Relaxed structures: P21/m HfTe3(001) on I41/amd Mo2N(001)

3 cells of HfTe3(001) on 4 of Mo2N(001), with [100] along [110]; the film is strained by +2.1% and +2.0% in the plane and −0.9% along its normal. The learned potential PET-MAD placed the film on the substrate, for up to three pairs of terminations. DFT then relaxed up to 6 Å on each side of the interface, with the rest of the substrate held and the rest of the film rigid, and the same atoms of each slab alone.

The interface (12 Hf, 48 Mo, 24 N and 36 Te atoms), relaxed in r2SCAN+rVV10:
120
Lattice="4.2552 4.2552 0 -8.5105 8.5105 0 0 0 43.2" pbc="T T F"
N -0.026 2.052 6.909
N -4.282 6.307 6.909
N -0.026 6.308 6.909
N -4.282 10.563 6.909
Mo -2.152 2.256 7.204
Mo 2.103 2.256 7.204
Mo -6.408 6.511 7.204
Mo -2.152 6.511 7.204
Mo -0.014 4.224 7.251
Mo -4.269 8.479 7.251
Mo -0.014 8.479 7.251
Mo -4.269 12.735 7.251
Mo -2.151 4.263 8.96
Mo 2.104 4.263 8.96
Mo -6.407 8.518 8.96
Mo -2.151 8.518 8.96
Mo -0.03 2.08 9.078
Mo -4.285 6.335 9.078
Mo -0.03 6.335 9.078
Mo -4.285 10.59 9.078
N 2.089 2.107 9.2
N -2.166 6.362 9.2
N 2.089 6.362 9.2
N -2.166 10.617 9.2
Mo -0.034 4.277 11.005
Mo 4.221 4.277 11.005
Mo -4.289 8.533 11.005
Mo -0.034 8.533 11.005
N -2.178 4.256 11.086
N 2.077 4.256 11.086
N -6.433 8.511 11.086
N -2.178 8.511 11.086
Mo -2.111 2.131 11.27
Mo -6.366 6.386 11.27
Mo -2.111 6.386 11.27
Mo -6.366 10.641 11.27
Mo -0.001 2.126 12.904
Mo -4.257 6.386 12.896
Mo -0.01 6.38 12.894
Mo -4.26 10.645 12.902
N 0.021 4.246 13.138
N -4.244 4.252 13.109
N -8.502 8.512 13.149
N -4.256 8.518 13.136
Mo 2.145 4.249 13.165
Mo -2.099 4.253 13.155
Mo -6.374 8.511 13.165
Mo -2.127 8.507 13.153
N 0.018 2.12 14.968
N -4.259 6.395 14.956
Mo -2.12 6.379 14.982
N 0.018 6.365 14.952
N -4.256 10.649 14.963
Mo -2.114 2.129 15.107
Mo -6.377 6.388 15.089
Mo -4.227 4.255 15.238
Mo -6.369 10.638 15.155
Mo 0.038 4.255 15.286
Mo -8.496 8.511 15.316
Mo -4.246 8.515 15.285
Mo -2.158 4.285 16.917
Mo -2.065 8.491 16.909
Mo 2.123 4.266 16.985
Mo -4.238 6.319 17.002
N -2.104 6.389 16.993
Mo 0.032 6.465 17.007
Mo -6.338 8.495 16.978
Mo 0.002 2.159 17.07
Mo -4.217 10.599 17.063
N -2.104 2.146 17.18
N -6.358 6.366 17.153
N -6.36 10.636 17.254
Te -3.081 5.242 19.604
Te -0.987 7.384 19.619
Te -0.235 2.398 19.843
Te 1.896 4.502 19.799
Te -6.007 8.173 19.781
Te -3.877 10.272 19.83
Hf -5.578 5.649 21.276
Hf 1.489 7.014 21.313
Hf -8.43 8.458 21.421
Te -0.648 4.914 22.474
Te -3.461 7.722 22.458
Te -6.31 10.574 22.545
Te -4.185 4.204 23.419
Te -1.377 1.386 23.488
Te -6.975 7.002 23.474
Hf 0.781 3.481 24.618
Hf -2.056 6.317 24.618
Hf -4.892 9.154 24.618
Te 0.345 5.92 26.244
Te -2.492 8.757 26.244
Te -5.329 11.594 26.244
Te -1.582 3.904 26.316
Te -4.419 6.74 26.316
Te -7.256 9.577 26.316
Te 2.86 5.58 29.629
Te 0.023 8.417 29.629
Te -2.814 11.254 29.629
Te 0.921 3.589 29.714
Te -1.916 6.426 29.714
Te -4.753 9.263 29.714
Hf 0.489 6.026 31.338
Hf -2.348 8.863 31.338
Hf -5.185 11.7 31.338
Te -1.647 3.886 32.444
Te -4.484 6.723 32.444
Te -7.321 9.56 32.444
Te 1.907 4.606 33.487
Te -0.93 7.443 33.487
Te -3.767 10.279 33.487
Hf -0.236 2.462 34.597
Hf -3.073 5.299 34.597
Hf -5.91 8.136 34.597
Te -0.657 4.884 36.239
Te -3.494 7.721 36.239
Te -6.33 10.558 36.239
Te -2.625 2.904 36.285
Te -5.462 5.741 36.285
Te -8.299 8.577 36.285

The strained slab of P21/m HfTe3(001) alone (12 Hf and 36 Te atoms), relaxed in r2SCAN+rVV10:
48
Lattice="4.2552 4.2552 0 -8.5105 8.5105 0 0 0 30.24" pbc="T T F"
Te -0.302 2.27 6.815
Te 1.999 4.577 6.821
Te -3.139 5.107 6.815
Te -0.838 7.414 6.821
Te -5.976 7.944 6.815
Te -3.675 10.251 6.821
Hf -2.695 2.717 8.509
Hf -5.532 5.554 8.509
Hf -8.369 8.391 8.509
Te -0.572 4.84 9.612
Te -3.409 7.677 9.612
Te -6.246 10.514 9.612
Te -1.276 1.299 10.644
Te -4.113 4.136 10.644
Te -6.95 6.972 10.644
Hf 0.844 3.421 11.754
Hf -1.993 6.258 11.754
Hf -4.83 9.095 11.754
Te 0.407 5.861 13.38
Te -2.43 8.698 13.38
Te -5.266 11.535 13.38
Te -1.52 3.844 13.452
Te -4.357 6.681 13.452
Te -7.193 9.518 13.452
Te 2.922 5.521 16.765
Te 0.085 8.358 16.765
Te -2.752 11.194 16.765
Te 0.983 3.53 16.85
Te -1.854 6.367 16.85
Te -4.691 9.204 16.85
Hf 0.551 5.967 18.474
Hf -2.286 8.803 18.474
Hf -5.122 11.64 18.474
Te -1.585 3.827 19.58
Te -4.421 6.664 19.58
Te -7.258 9.501 19.58
Te 1.969 4.546 20.623
Te -0.867 7.383 20.623
Te -3.704 10.22 20.623
Hf -0.174 2.403 21.733
Hf -3.011 5.24 21.733
Hf -5.848 8.076 21.733
Te -2.563 2.844 23.421
Te -0.594 4.825 23.375
Te -5.399 5.681 23.421
Te -3.431 7.662 23.375
Te -8.236 8.518 23.421
Te -6.268 10.498 23.375
